Relaxed structures from a DFT study of a free-standing (110) film of 4 cation layers cut from cubic (fluorite, Fm-3m) CeO2; bare

They can include metastable forms, forms that only their symmetry keeps from distorting, and reference structures, such as a clean host or a free molecule. Many lattices were held, and may come from another functional. Learned potentials proposed many of the starting structures, and made any amorphous part.

A film (8 Ce and 16 O atoms), relaxed in r2SCAN+rVV10:
24
Lattice="5.4268 0 0 0 7.6747 0 0 0 19.7" pbc="T T F"
O 1.275 1.9 7.003
O 4.125 1.901 7.003
O 1.275 5.738 7.003
O 4.125 5.738 7.003
Ce 5.413 3.818 7.16
Ce 5.413 7.656 7.16
Ce 2.699 1.901 8.76
Ce 2.699 5.738 8.76
O 1.339 3.819 8.896
O 4.06 3.819 8.896
O 1.339 7.656 8.896
O 4.06 7.657 8.896
O 1.347 1.901 10.804
O 4.052 1.9 10.804
O 1.346 5.738 10.804
O 4.052 5.738 10.804
Ce 5.413 3.819 10.94
Ce 5.413 7.656 10.94
Ce 2.699 1.901 12.54
Ce 2.699 5.738 12.54
O 1.411 3.819 12.697
O 3.987 3.819 12.697
O 1.411 7.657 12.697
O 3.987 7.656 12.697
